Relaxed point defects in TeSO4 (Cc)

Each is one defect in a periodic cell, named by the atoms that it adds and removes. Nearby atoms may have rearranged, and its site needn't be the most stable one. Unless it was free, the lattice is the bulk crystal's, which may come from another functional.

One O vacancy (O55S14Te14), relaxed in HSE06:
83
Lattice="0.7851 0 11.5071 -9.3948 6.2253 -3.766 -9.3948 -6.2253 -3.766" pbc="T T T"
O -14.92 1.641 -4.857
O -12.848 -3.127 -4.513
O -13.158 -0.579 -4.29
Te -9.41 -4.802 -3.737
Te -13.341 1.4 -3.739
O -8.265 -1.639 -3.058
O -15.946 -1.63 -2.978
S -9.84 -1.611 -2.812
O -10.153 -3.103 -2.61
O -6.516 0.63 -2.435
O -14.236 0.586 -2.297
O -11.367 1.302 -2.287
O -7.61 -4.947 -2.187
Te -10.551 4.85 -1.867
Te -14.366 -1.374 -1.752
Te -6.814 -1.297 -1.688
O -9.299 1.621 -1.147
S -3.149 1.616 -0.966
S -10.916 1.625 -0.911
S -7.147 -4.624 -0.807
O -11.182 3.109 -0.672
O -7.467 -3.172 -0.53
O -15.392 -0.606 -0.379
O -12.572 -1.24 -0.328
O -8.61 4.898 -0.34
O -4.873 -1.142 -0.133
Te -7.767 1.387 0.072
Te -15.608 1.362 0.153
O -10.545 -1.682 0.817
O -2.705 -1.631 0.752
S -8.12 4.549 1.005
S -12.136 -1.636 1.057
S -4.31 -1.621 1.138
O -12.469 -3.107 1.228
O -8.363 3.008 1.186
O -4.58 -3.119 1.258
O -8.723 0.453 1.36
O -1.031 0.605 1.38
O -16.605 0.585 1.537
O -5.938 1.344 1.5
O -9.858 -5.007 1.585
O -13.773 1.247 1.565
Te -8.983 -1.505 2.044
O -3.866 1.573 2.62
O -7.798 -4.672 2.711
O -11.721 1.577 2.703
S -13.315 1.608 2.949
S -5.46 1.621 2.893
S -9.385 -4.68 2.958
O -9.673 -3.184 3.188
O -5.695 3.098 3.162
O -2.105 -0.598 3.329
O -7.134 -1.328 3.429
O -9.948 -0.634 3.38
O -14.985 -1.206 3.506
Te -2.322 1.36 3.842
Te -10.158 1.375 3.92
O -12.92 -1.573 4.622
O -5.079 -1.608 4.569
O -8.988 4.636 4.618
S -6.67 -1.631 4.826
S -10.577 4.596 4.832
S -14.523 -1.58 4.885
O -10.834 3.1 5.049
O -6.938 -3.107 5.073
O -3.326 0.589 5.22
O -11.147 0.59 5.298
O -8.321 1.301 5.341
Te -11.376 -1.385 5.845
Te -3.511 -1.386 5.772
Te -7.424 4.849 5.857
O -10.15 -4.584 6.532
O -6.26 1.602 6.463
S -7.853 1.604 6.734
O -4.193 -3.134 6.905
O -8.134 3.078 6.992
O -4.497 -0.59 7.147
O -1.633 -1.307 7.21
O -8.434 5.642 7.22
O -9.532 -1.251 7.326
Te -4.717 1.349 7.689
O -5.414 3.174 8.843
O -2.813 1.267 9.166

P in place of one S atom (O40PS9Te10, charge -1), loosely relaxed in r2SCAN:
60
Lattice="-0.6797 -6.1572 7.5817 -0.6797 6.1572 7.5817 -10.0407 0 3.7437" pbc="T T T"
O -0.953 0.588 1.393
O -2.064 -0.605 3.272
Te -2.211 1.372 3.764
O -4.995 -1.581 4.46
S -6.539 -1.558 4.662
O -3.004 3.105 4.95
O -3.138 0.588 5.217
O -8.161 1.195 5.235
Te -3.249 -1.405 5.739
O -2.208 -4.6 6.348
O -6.08 1.602 6.333
S -7.702 1.57 6.607
O -8.024 3.045 6.797
O -4.076 -3.121 6.942
O -1.62 -1.254 6.964
O -9.258 -1.182 7.134
O -4.352 -0.595 7.071
Te -4.515 1.39 7.532
O -7.176 -1.62 8.221
O -3.296 4.54 8.239
S -8.796 -1.561 8.501
P -1.18 -1.544 8.483
S -4.935 4.604 8.525
O -1.424 -3.118 8.649
O -9.121 -3.036 8.711
O -5.236 3.119 8.752
O -5.501 0.607 8.95
O -10.363 1.211 8.955
O -2.648 1.292 8.994
O -6.545 -4.981 9.06
Te -9.549 4.774 9.45
Te -1.748 4.78 9.427
Te -5.638 -1.375 9.455
O -8.309 1.627 10.074
O -4.466 -4.598 10.162
S -9.93 1.53 10.35
S -6.089 -4.62 10.433
S -2.199 1.572 10.394
O -6.383 -3.136 10.641
O -10.278 2.983 10.623
O -2.497 3.035 10.678
O -6.679 -0.595 10.823
O -7.701 4.926 10.843
O -10.553 5.531 10.832
O -3.855 -1.159 10.996
Te -10.704 -4.685 11.338
Te -6.793 1.441 11.328
O -9.543 -1.557 11.947
O -1.769 -1.612 12.063
S -3.363 -1.566 12.353
O -7.571 3.1 12.467
O -7.846 0.622 12.677
O -5.01 1.22 12.908
Te -8.017 -1.37 13.103
O -10.613 1.621 13.87
S -4.493 1.555 14.268
O -8.972 -0.602 14.561
O -6.077 -1.2 14.746
Te -9.078 1.358 15.08
O -10.083 0.592 16.486

P in place of one S atom (O40PS9Te10, charge +1), loosely relaxed in r2SCAN:
60
Lattice="-0.6797 -6.1572 7.5817 -0.6797 6.1572 7.5817 -10.0407 0 3.7437" pbc="T T T"
O -0.98 0.558 1.38
O -2.161 -0.624 3.27
Te -2.253 1.403 3.761
O -4.983 -1.587 4.347
S -6.606 -1.535 4.678
O -2.935 3.105 4.954
O -3.29 0.605 5.142
O -8.138 1.25 5.246
Te -3.447 -1.385 5.556
O -2.148 -4.549 6.341
O -6.037 1.637 6.324
S -7.674 1.587 6.618
O -4.126 -3.153 6.787
O -7.956 3.065 6.879
O -4.504 -0.631 6.956
O -9.352 -1.247 7.155
O -1.735 -0.893 7.159
Te -4.519 1.31 7.507
P -0.951 -1.612 8.167
O -3.385 4.552 8.224
O -7.28 -1.595 8.278
S -8.879 -1.534 8.55
S -4.964 4.588 8.463
O -5.318 3.144 8.672
O -9.192 -3.011 8.839
O -1.402 -2.879 8.77
O -5.543 0.581 8.927
O -10.438 1.207 9.016
O -6.565 -4.932 9.068
O -2.658 1.063 9.184
Te -9.508 4.713 9.378
Te -5.678 -1.396 9.459
Te -1.811 4.708 9.503
O -4.481 -4.53 10.135
O -8.377 1.518 10.186
S -6.09 -4.584 10.447
S -9.996 1.556 10.402
S -2.206 1.518 10.519
O -10.253 3.057 10.587
O -6.407 -3.106 10.673
O -2.56 3.016 10.653
O -10.567 5.482 10.791
O -3.791 -1.257 10.9
O -6.629 -0.587 10.883
O -7.767 4.993 10.887
Te -10.678 -4.953 11.264
Te -6.755 1.399 11.338
O -1.705 -1.6 11.991
O -9.624 -1.1 12.191
S -3.318 -1.568 12.283
O -7.585 3.152 12.488
O -4.833 1.241 12.692
O -7.593 0.644 12.875
Te -7.75 -1.305 13.387
O -10.627 1.586 13.998
S -4.472 1.544 14.116
O -6.035 -1.25 14.56
O -8.773 -0.555 14.777
Te -9.068 1.449 15.214
O -10.067 0.598 16.595

P in place of one S atom (O40PS9Te10, atomic moments summing to 0.6 μB), loosely relaxed in r2SCAN:
60
Lattice="-0.6797 -6.1572 7.5817 -0.6797 6.1572 7.5817 -10.0407 0 3.7437" pbc="T T T"
O -0.962 0.565 1.381
O -2.116 -0.623 3.268
Te -2.227 1.377 3.75
O -4.957 -1.602 4.409
S -6.55 -1.557 4.681
O -2.968 3.108 4.939
O -3.222 0.599 5.161
O -8.144 1.187 5.238
Te -3.375 -1.377 5.654
O -2.184 -4.585 6.341
O -6.068 1.626 6.325
S -7.692 1.569 6.608
O -8.013 3.048 6.808
O -4.094 -3.129 6.869
O -4.442 -0.611 7.019
O -9.305 -1.214 7.139
O -1.67 -1.056 7.127
Te -4.519 1.366 7.516
O -7.228 -1.608 8.237
O -3.337 4.533 8.224
P -1.048 -1.593 8.41
S -8.839 -1.555 8.517
S -4.954 4.59 8.478
O -1.373 -3.068 8.671
O -5.285 3.12 8.708
O -9.155 -3.033 8.759
O -5.531 0.601 8.931
O -6.542 -4.947 9.039
O -10.409 1.207 9.001
O -2.676 1.163 9.093
Te -5.654 -1.388 9.436
Te -9.527 4.757 9.415
Te -1.789 4.736 9.456
O -4.462 -4.57 10.127
O -8.343 1.584 10.121
S -6.079 -4.602 10.418
S -9.964 1.547 10.385
S -2.216 1.537 10.46
O -6.381 -3.123 10.647
O -10.267 3.028 10.611
O -2.525 3.021 10.665
O -6.641 -0.599 10.847
O -10.549 5.524 10.816
O -3.793 -1.213 10.919
O -7.694 4.945 10.873
Te -10.68 -4.802 11.3
Te -6.782 1.407 11.323
O -1.726 -1.605 12.025
O -9.527 -1.398 12.034
S -3.336 -1.568 12.301
O -7.554 3.119 12.491
O -7.744 0.623 12.757
O -4.933 1.233 12.808
Te -7.916 -1.351 13.215
O -10.634 1.58 13.927
S -4.486 1.553 14.199
O -8.888 -0.59 14.646
O -6.066 -1.227 14.66
Te -9.07 1.404 15.13
O -10.062 0.599 16.529

Rh in place of one S atom (O40RhS9Te10, charge -1), loosely relaxed in r2SCAN:
60
Lattice="-0.6797 -6.1572 7.5817 -0.6797 6.1572 7.5817 -10.0407 0 3.7437" pbc="T T T"
O -1.027 0.49 1.424
O -2.167 -0.827 3.153
Te -2.13 1.121 3.701
O -5.112 -1.581 4.365
S -6.583 -1.541 4.626
O -3.087 0.536 5.223
O -8.238 1.309 5.392
Te -3.274 -1.455 5.919
O -6.052 1.695 6.323
O -2.333 -4.386 6.559
S -7.715 1.643 6.745
O -4.362 -3.104 6.99
O -4.603 -0.551 6.972
O -7.998 3.092 7.023
O -1.957 -1.35 7.239
O -9.456 -1.147 7.17
Te -4.547 1.407 7.484
Te -0.845 -4.369 7.892
O -3.246 4.494 8.042
O -7.352 -1.377 8.213
S -4.884 4.609 8.338
S -8.947 -1.454 8.537
O -5.219 3.141 8.639
O -9.12 -2.94 8.816
O -5.448 0.665 8.983
O -10.312 1.236 8.96
O -6.45 -5.043 9.068
O -2.194 0.706 9.142
O -1.638 -3.294 9.221
Rh -1.729 -1.334 9.242
Te -5.703 -1.336 9.311
Te -1.749 4.695 9.279
Te -9.403 4.917 9.576
O -8.239 1.545 10.064
O -4.407 -4.665 10.162
O -3.605 -1.426 10.262
O -2.614 2.788 10.27
S -9.889 1.512 10.364
S -6.002 -4.637 10.453
S -1.967 1.448 10.463
O -6.313 -3.164 10.603
O -10.172 2.959 10.671
O -7.758 5.007 10.717
O -10.59 5.571 10.807
O -6.511 -0.601 10.867
Te -6.761 1.409 11.334
O -1.605 -1.466 11.383
S -3.121 -1.523 11.785
O -3.417 -2.914 12.24
O -9.856 -1.375 12.336
O -7.709 3.162 12.365
O -7.835 0.655 12.696
O -4.996 1.227 12.957
Te -8.193 -1.302 13.166
O -10.447 1.765 14.055
S -4.618 1.593 14.35
O -6.014 -1.246 14.551
O -8.787 -0.47 14.78
Te -8.878 1.474 15.273
O -9.884 0.719 16.688

Rh in place of one S atom (O40RhS9Te10, charge +1), loosely relaxed in r2SCAN:
60
Lattice="-0.6797 -6.1572 7.5817 -0.6797 6.1572 7.5817 -10.0407 0 3.7437" pbc="T T T"
Te -0.893 -0.937 1.456
O -2.033 -0.484 3.023
Te -2.283 1.35 3.668
O -4.981 -1.594 4.384
S -6.672 -1.608 4.824
O -3.332 0.575 5.042
O -2.82 3.186 5.1
O -0.474 1.047 5.195
O -8.118 1.305 5.354
Te -3.497 -1.381 5.565
O -2.27 -4.261 6.193
O -5.922 1.597 6.356
O -4.383 -3.123 6.629
S -7.571 1.441 6.71
O -9.203 -1.192 7.039
O -0.79 5.527 6.975
O -4.345 -0.627 7.063
O -0.946 -0.024 7.217
O -7.821 2.892 7.184
Te -0.906 -3.825 7.605
Te -4.422 1.354 7.575
O -3.16 4.777 8.021
O -1.964 -2.387 8.206
O -7.199 -1.621 8.235
S -8.847 -1.631 8.398
O -9.143 -3.133 8.525
S -4.758 4.651 8.49
O -1.707 -5.086 8.836
O -4.937 3.159 8.755
O -6.546 -5.096 8.962
O -5.495 0.603 8.956
Rh -1.131 -0.738 9.06
O -2.688 0.615 9.324
Te -5.64 -1.402 9.389
Te -9.672 4.869 9.45
O -2.172 2.916 10.009
O -4.549 -4.521 10.079
S -6.136 -4.645 10.374
S -10.205 1.156 10.369
S -2.084 1.527 10.446
O -6.531 -3.2 10.513
O -8.739 0.844 10.48
O -3.832 -1.457 10.827
O -6.552 -0.695 10.909
O -10.522 2.422 10.968
O -7.875 4.982 11.094
Te -6.864 1.178 11.448
O -1.682 -1.44 11.817
S -3.339 -1.546 12.234
O -9.584 -1.877 12.513
O -4.915 1.249 12.554
O -7.607 3.075 12.593
O -7.658 0.404 12.951
Te -7.915 -1.688 13.417
O -10.562 0.987 13.816
S -4.547 1.625 13.991
O -6.013 -1.21 14.734
O -8.756 -0.774 14.888
Te -8.866 1.214 15.163
O -9.979 0.567 16.602

Rh in place of one S atom (O40RhS9Te10, charge +3), loosely relaxed in r2SCAN:
60
Lattice="-0.6797 -6.1572 7.5817 -0.6797 6.1572 7.5817 -10.0407 0 3.7437" pbc="T T T"
O -0.977 0.547 1.283
O -2.167 -0.683 3.234
Te -2.307 1.342 3.72
O -4.827 -1.736 4.35
S -6.512 -1.63 4.69
O -3.411 0.576 5.05
O -2.766 3.017 5.03
O -8.165 1.069 5.073
O -0.576 0.862 5.315
Te -3.432 -1.369 5.592
O -6.134 1.598 6.244
S -7.788 1.468 6.474
O -4.108 -3.225 6.698
O -8.17 2.926 6.677
O -4.458 -0.651 7.012
O -9.316 -1.304 7.123
Te -4.659 1.358 7.489
O -0.907 1.109 7.715
O -7.233 -1.641 8.244
O -3.319 4.425 8.21
S -4.941 4.535 8.383
S -8.857 -1.643 8.497
O -9.107 -3.153 8.708
O -5.333 3.088 8.672
O -6.497 -4.889 8.81
O -2.215 -1.761 8.798
Rh -1.144 -0.489 8.855
O -5.683 0.574 8.877
Te -9.382 4.734 9.24
Te -5.679 -1.377 9.414
O -2.863 0.745 9.401
Te -1.806 4.725 9.434
O -4.53 -4.529 10.066
S -6.124 -4.605 10.303
S -10.087 1.483 10.27
O -10.265 2.94 10.295
O -8.688 1.091 10.441
O -6.5 -3.173 10.557
O -2.459 2.861 10.598
S -2.3 1.38 10.682
O -10.433 5.44 10.752
O -6.562 -0.634 10.927
O -7.629 4.819 10.888
O -3.836 -1.304 11.08
Te -10.617 -5.017 11.174
Te -6.644 1.312 11.457
O -1.603 -1.542 11.942
O -9.47 -1.052 12.178
S -3.251 -1.641 12.384
O -4.83 1.277 12.484
O -7.477 3.071 12.59
O -7.451 0.553 12.988
Te -7.854 -1.413 13.26
O -2.872 1.487 13.814
O -10.752 1.03 14.006
S -4.465 1.488 14
O -5.951 -1.371 14.511
O -8.669 -0.667 14.832
Te -8.87 1.363 15.2
O -9.882 0.562 16.627

Rh in place of one S atom (O40RhS9Te10, charge -2, atomic moments summing to 1 μB), loosely relaxed in r2SCAN:
60
Lattice="-0.6797 -6.1572 7.5817 -0.6797 6.1572 7.5817 -10.0407 0 3.7437" pbc="T T T"
O -0.969 0.723 1.345
O -1.993 -0.73 3.062
Te -2.109 1.104 3.677
O -5.103 -1.57 4.413
S -6.615 -1.541 4.658
O -2.961 0.391 5.237
O -8.118 1.439 5.261
Te -3.312 -1.598 5.792
O -5.913 1.637 6.286
O -2.485 -4.466 6.533
S -7.621 1.618 6.633
O -4.502 -3.155 6.865
O -4.407 -0.635 7.013
O -7.848 3.055 7.039
O -9.182 -1.156 7.088
O -1.986 -1.861 7.226
Te -4.411 1.354 7.449
Te -1.086 -3.781 7.862
O -3.152 4.646 7.932
O -7.119 -1.59 8.189
S -4.785 4.614 8.342
S -8.739 -1.483 8.456
O -5.009 3.127 8.616
O -9.073 -2.947 8.757
O -10.243 1.149 8.819
O -5.383 0.641 8.928
Te -1.572 4.973 9.026
O -6.534 -5.068 9.142
O -2.272 0.834 9.075
Te -5.571 -1.344 9.391
Rh -1.881 -1.194 9.379
O -1.813 -3.146 9.47
Te -9.525 4.879 9.515
O -8.277 1.607 10.029
O -4.456 -4.751 10.191
O -2.521 2.916 10.244
S -9.912 1.44 10.251
S -1.99 1.554 10.412
S -6.039 -4.648 10.5
O -6.276 -3.154 10.622
O -10.329 2.85 10.558
O -3.664 -1.137 10.703
O -6.586 -0.588 10.799
O -7.792 5 10.836
O -10.662 5.503 10.814
Te -6.818 1.42 11.325
O -1.731 -1.405 11.943
S -3.307 -1.488 12.203
O -3.614 -2.928 12.412
O -9.897 -1.512 12.355
O -7.683 3.125 12.408
O -7.921 0.621 12.633
O -5.099 1.117 12.907
Te -8.218 -1.363 13.133
O -10.427 1.733 13.98
S -4.75 1.536 14.3
O -6.017 -1.23 14.599
O -8.852 -0.526 14.732
Te -8.934 1.421 15.241
O -10.004 0.68 16.626

Rh in place of one S atom (O40RhS9Te10, atomic moments summing to 1 μB), loosely relaxed in r2SCAN:
60
Lattice="-0.6797 -6.1572 7.5817 -0.6797 6.1572 7.5817 -10.0407 0 3.7437" pbc="T T T"
Te -0.895 -0.939 1.528
O -2.007 -0.473 3.1
Te -2.328 1.375 3.705
O -4.896 -1.625 4.41
S -6.59 -1.616 4.816
O -3.255 0.526 5.125
O -3.033 3.096 5.193
O -8.058 1.286 5.331
Te -3.428 -1.449 5.629
O -2.27 -4.382 6.216
O -5.875 1.553 6.339
O -4.348 -3.152 6.636
S -7.515 1.433 6.687
O -9.133 -1.191 7.021
O -4.302 -0.67 7.104
O -0.716 0.323 7.074
O -7.75 2.893 7.142
O -0.679 5.586 7.126
Te -0.888 -3.881 7.602
Te -4.381 1.32 7.585
O -1.981 -2.445 8.098
O -3.153 4.786 8.073
O -7.135 -1.687 8.199
S -8.789 -1.613 8.392
S -4.775 4.637 8.493
O -9.157 -3.084 8.56
O -10.378 1.368 8.689
O -4.934 3.143 8.749
O -1.679 -5.104 8.904
O -5.505 0.581 8.937
O -6.635 -5.093 8.98
Rh -1.169 -0.814 9.049
O -2.747 0.579 9.292
Te -5.636 -1.423 9.415
Te -9.695 4.838 9.531
O -4.628 -4.622 10.117
S -10.091 1.416 10.139
O -8.566 1.223 10.167
O -2.293 2.828 10.175
S -6.217 -4.662 10.381
O -6.54 -3.189 10.524
S -2.175 1.406 10.489
O -10.385 2.734 10.707
O -6.671 -0.694 10.834
O -3.923 -1.401 11.032
O -7.757 4.967 11.073
Te -6.906 1.198 11.386
O -1.813 -1.61 12.097
S -3.46 -1.611 12.436
O -9.608 -1.982 12.482
O -7.561 3.072 12.581
O -4.96 1.127 12.668
O -7.842 0.423 12.799
Te -7.965 -1.684 13.353
O -10.625 0.967 13.827
S -4.547 1.564 14.051
O -6.003 -1.218 14.734
O -8.773 -0.779 14.84
Te -8.982 1.178 15.117
O -10.089 0.556 16.548

Rh in place of one S atom (O40RhS9Te10, charge +2, atomic moments summing to 1 μB), loosely relaxed in r2SCAN:
60
Lattice="-0.6797 -6.1572 7.5817 -0.6797 6.1572 7.5817 -10.0407 0 3.7437" pbc="T T T"
O -0.964 0.552 1.306
O -2.14 -0.675 3.255
Te -2.299 1.338 3.727
O -4.797 -1.748 4.376
S -6.485 -1.626 4.683
O -2.772 3.027 5.043
O -3.384 0.57 5.073
O -8.151 1.063 5.086
O -0.548 0.903 5.307
Te -3.416 -1.375 5.637
O -6.128 1.605 6.268
S -7.786 1.446 6.498
O -4.118 -3.222 6.715
O -8.2 2.882 6.726
O -4.451 -0.649 7.035
O -9.294 -1.249 7.136
Te -4.657 1.382 7.519
O -0.75 1.112 7.714
O -7.209 -1.654 8.233
O -3.28 4.417 8.235
S -4.929 4.545 8.427
S -8.838 -1.627 8.501
O -9.127 -3.124 8.68
O -2.095 -1.94 8.722
O -5.301 3.073 8.702
Rh -1.21 -0.492 8.816
O -6.506 -4.948 8.853
O -5.667 0.569 8.897
Te -9.387 4.769 9.216
Te -5.669 -1.398 9.419
O -2.813 0.778 9.404
Te -1.793 4.713 9.451
O -4.515 -4.546 10.078
S -6.124 -4.626 10.304
O -8.603 1.167 10.315
S -10.034 1.522 10.252
O -10.223 2.981 10.278
O -6.483 -3.177 10.542
O -2.517 2.896 10.618
S -2.254 1.422 10.693
O -10.407 5.473 10.758
O -6.592 -0.65 10.906
O -7.58 4.823 10.878
O -3.861 -1.282 11.112
Te -10.625 -4.988 11.198
Te -6.687 1.297 11.439
O -1.618 -1.526 11.952
O -9.545 -1.372 12.07
S -3.266 -1.63 12.407
O -4.889 1.208 12.574
O -7.48 3.079 12.58
O -7.616 0.546 12.891
Te -8.015 -1.455 13.149
O -2.886 1.477 13.838
O -10.714 1.233 14.006
S -4.483 1.479 14.053
O -5.97 -1.31 14.61
O -8.823 -0.653 14.728
Te -8.927 1.365 15.135
O -9.915 0.592 16.594

Rh in place of one S atom (O40RhS9Te10, charge -3), loosely relaxed in r2SCAN:
60
Lattice="-0.6797 -6.1572 7.5817 -0.6797 6.1572 7.5817 -10.0407 0 3.7437" pbc="T T T"
Te -0.801 -1.01 1.517
O -0.632 0.872 1.64
O -3.855 0.875 2.648
O -1.742 -0.676 3.273
Te -2.142 1.153 3.714
O -4.857 -1.678 4.41
S -6.421 -1.586 4.669
O -7.899 1.632 4.952
O -2.865 3.231 5.204
O -2.9 0.424 5.324
Te -3.323 -1.531 5.795
O -5.802 1.717 6.088
O -9.196 -1.447 6.334
S -7.446 1.553 6.344
O -2.532 -4.429 6.715
O -4.501 -3.05 6.839
O -4.51 -0.551 6.91
O -7.754 2.919 6.988
Te -4.401 1.505 7.419
O -2.132 -1.593 7.523
O -7.484 -1.667 7.918
S -8.964 -1.602 7.922
O -3.605 5.033 8.043
Te -1.167 -3.37 8.095
S -5.077 4.699 8.111
O -9.449 -3.026 8.25
O -5.133 3.16 8.468
O -10.181 1.321 8.649
O -5.521 0.706 8.735
O -6.451 -4.718 8.9
Te -5.319 -1.3 9.146
O -2.476 -3.149 9.437
O -2.852 0.832 9.355
Rh -2.832 -1.207 9.454
Te -9.32 4.828 9.621
O -8.206 1.349 9.907
S -9.816 1.379 10.113
O -2.362 2.978 10.243
S -5.988 -4.585 10.335
S -2.155 1.562 10.549
O -5.667 -3.129 10.572
O -10.081 2.773 10.613
O -6.314 -0.657 10.711
O -7.496 5.057 10.861
O -10.283 5.504 11.031
O -3.598 -0.91 11.344
Te -6.715 1.206 11.252
O -1.56 -1.614 12.269
O -7.556 3.132 12.359
O -7.888 0.462 12.528
O -10.07 -1.877 12.74
S -3.117 -1.507 12.663
O -5.034 1.243 12.849
Te -8.192 -1.595 13.169
O -10.652 1.22 13.872
O -6.168 -1.398 14.22
S -4.763 1.614 14.29
O -8.786 -0.659 14.707
Te -9.044 1.312 15.059
O -9.902 0.633 16.595

Cu in place of one Te atom (CuO40S10Te9, charge -3), loosely relaxed in r2SCAN:
60
Lattice="-0.6797 -6.1572 7.5817 -0.6797 6.1572 7.5817 -10.0407 0 3.7437" pbc="T T T"
O -1.037 0.607 1.773
O -2.1 -0.772 3.444
Te -2.135 1.197 3.675
O -4.882 -1.587 4.434
S -6.476 -1.529 4.736
O -8.039 1.334 4.997
O -3.202 0.552 5.191
Te -3.306 -1.428 5.681
O -5.968 1.607 6.26
S -7.668 1.57 6.393
O -7.938 3.037 6.744
O -4.227 -3.13 6.761
O -9.187 -1.21 7.088
O -4.358 -0.62 7.065
O -1.536 -1.144 7.17
Te -4.461 1.371 7.477
Cu -0.852 -4.724 7.634
O -7.15 -1.622 8.24
O -3.308 4.636 8.244
S -8.759 -1.553 8.482
S -1.049 -1.568 8.534
S -4.914 4.628 8.52
O -9.111 -3.011 8.724
O -1.274 -3.02 8.689
O -5.198 3.139 8.689
O -5.491 0.625 8.902
O -10.373 1.08 8.93
O -6.588 -5.018 9.122
O -2.657 1.063 9.065
Te -5.566 -1.346 9.449
Te -1.713 4.884 9.428
Te -9.732 4.816 9.58
O -4.442 -4.722 10.092
O -8.435 1.669 10.163
S -10.007 1.457 10.352
S -2.235 1.466 10.445
S -6.033 -4.638 10.452
O -6.262 -3.138 10.632
O -10.504 2.88 10.586
O -2.587 2.9 10.647
O -6.603 -0.57 10.83
O -3.846 -1.2 10.898
O -7.644 4.93 10.949
O -10.634 5.594 10.984
Te -6.753 1.462 11.359
O -9.431 -1.503 11.929
O -1.866 -1.547 12.128
S -3.497 -1.497 12.358
O -3.85 -2.913 12.621
O -5.06 1.313 12.587
O -7.474 3.15 12.596
O -7.785 0.643 12.727
Te -7.933 -1.358 13.159
O -2.979 1.707 13.687
O -10.613 1.575 13.909
S -4.421 1.583 14.022
O -8.946 -0.631 14.596
O -6.079 -1.132 14.749
Te -9.118 1.332 15.144
O -10.14 0.599 16.543

Cu in place of one Te atom (CuO40S10Te9, charge -1, atomic moments summing to 1.7 μB), loosely relaxed in r2SCAN:
60
Lattice="-0.6797 -6.1572 7.5817 -0.6797 6.1572 7.5817 -10.0407 0 3.7437" pbc="T T T"
O -1.121 0.537 1.695
O -2.125 -0.765 3.472
Te -2.14 1.241 3.606
O -4.875 -1.609 4.423
S -6.497 -1.525 4.666
O -8.094 1.423 4.884
O -3.02 3.111 4.922
O -3.21 0.603 5.155
Te -3.326 -1.278 5.618
O -6.105 1.596 6.227
O -2.075 -4.546 6.323
S -7.758 1.595 6.329
O -8.029 3.052 6.707
O -4.082 -3.281 6.976
O -4.391 -0.585 7.039
O -9.246 -1.173 7.076
O -1.474 -1.206 7.114
Te -4.588 1.407 7.506
O -7.196 -1.647 8.218
O -3.385 4.542 8.298
S -0.987 -1.644 8.458
S -8.811 -1.537 8.465
O -1.145 -3.131 8.608
S -4.987 4.615 8.567
O -9.186 -2.994 8.691
O -5.345 3.131 8.706
O -5.599 0.628 8.902
O -2.733 1.131 9.028
O -6.559 -4.952 9.064
O -10.408 1.154 9.058
Te -5.63 -1.374 9.432
Te -1.79 4.805 9.479
Te -9.656 4.899 9.534
O -4.404 -4.69 10.052
O -8.321 1.666 10.111
S -6.035 -4.619 10.408
S -9.989 1.538 10.428
S -2.303 1.46 10.428
O -6.251 -3.125 10.642
O -2.656 2.889 10.705
O -10.345 2.984 10.671
O -6.679 -0.593 10.809
O -3.862 -1.202 10.925
O -7.6 4.963 10.863
O -10.506 5.635 11.012
Te -6.82 1.41 11.29
Cu -10.647 -4.804 11.521
O -9.414 -1.48 11.922
O -1.833 -1.488 12.139
S -3.463 -1.577 12.34
O -7.504 3.157 12.492
O -7.788 0.652 12.725
O -4.898 1.086 12.893
Te -7.929 -1.337 13.202
O -10.683 1.58 13.887
S -4.222 1.576 14.103
O -8.978 -0.588 14.595
O -6.122 -1.097 14.8
Te -9.162 1.396 15.093
O -10.124 0.663 16.544

Cu in place of one Te atom (CuO40S10Te9, charge -2, atomic moments summing to 1 μB), loosely relaxed in r2SCAN:
60
Lattice="-0.6797 -6.1572 7.5817 -0.6797 6.1572 7.5817 -10.0407 0 3.7437" pbc="T T T"
O -1.044 0.556 1.726
O -2.117 -0.782 3.44
Te -2.182 1.189 3.691
O -4.892 -1.598 4.45
S -6.491 -1.556 4.754
O -8.123 1.362 4.929
O -3.075 3.168 4.979
O -3.221 0.559 5.194
Te -3.327 -1.432 5.691
O -2.17 -4.441 6.191
O -6.074 1.553 6.23
S -7.75 1.551 6.347
O -8.007 3.019 6.713
O -4.124 -3.136 6.818
O -9.228 -1.214 7.084
O -1.493 -1.164 7.138
O -4.377 -0.627 7.068
Te -4.547 1.353 7.472
Cu -0.829 -4.799 7.648
O -7.182 -1.617 8.241
O -3.36 4.578 8.262
S -8.792 -1.551 8.479
S -0.996 -1.641 8.468
S -4.962 4.606 8.516
O -1.186 -3.124 8.568
O -9.139 -3.011 8.721
O -5.289 3.125 8.678
O -5.546 0.612 8.904
O -2.679 1.107 9.006
O -10.351 1.182 9.017
O -6.572 -4.993 9.091
Te -5.604 -1.361 9.444
Te -1.763 4.842 9.45
Te -9.679 4.857 9.539
O -4.431 -4.706 10.095
O -8.339 1.666 10.202
S -6.045 -4.638 10.435
S -9.946 1.545 10.412
S -2.261 1.459 10.402
O -6.276 -3.142 10.64
O -10.351 3.001 10.648
O -2.603 2.892 10.654
O -3.828 -1.239 10.876
O -6.614 -0.587 10.85
O -10.607 5.636 10.943
O -7.66 4.915 10.97
Te -6.722 1.442 11.379
O -9.422 -1.487 11.934
O -1.821 -1.55 12.113
S -3.458 -1.547 12.319
O -7.472 3.12 12.606
O -4.926 1.297 12.675
O -7.729 0.622 12.763
Te -7.91 -1.375 13.21
O -10.635 1.568 13.881
S -4.334 1.567 14.082
O -8.957 -0.618 14.599
O -6.1 -1.157 14.725
Te -9.129 1.37 15.109
O -10.134 0.635 16.523
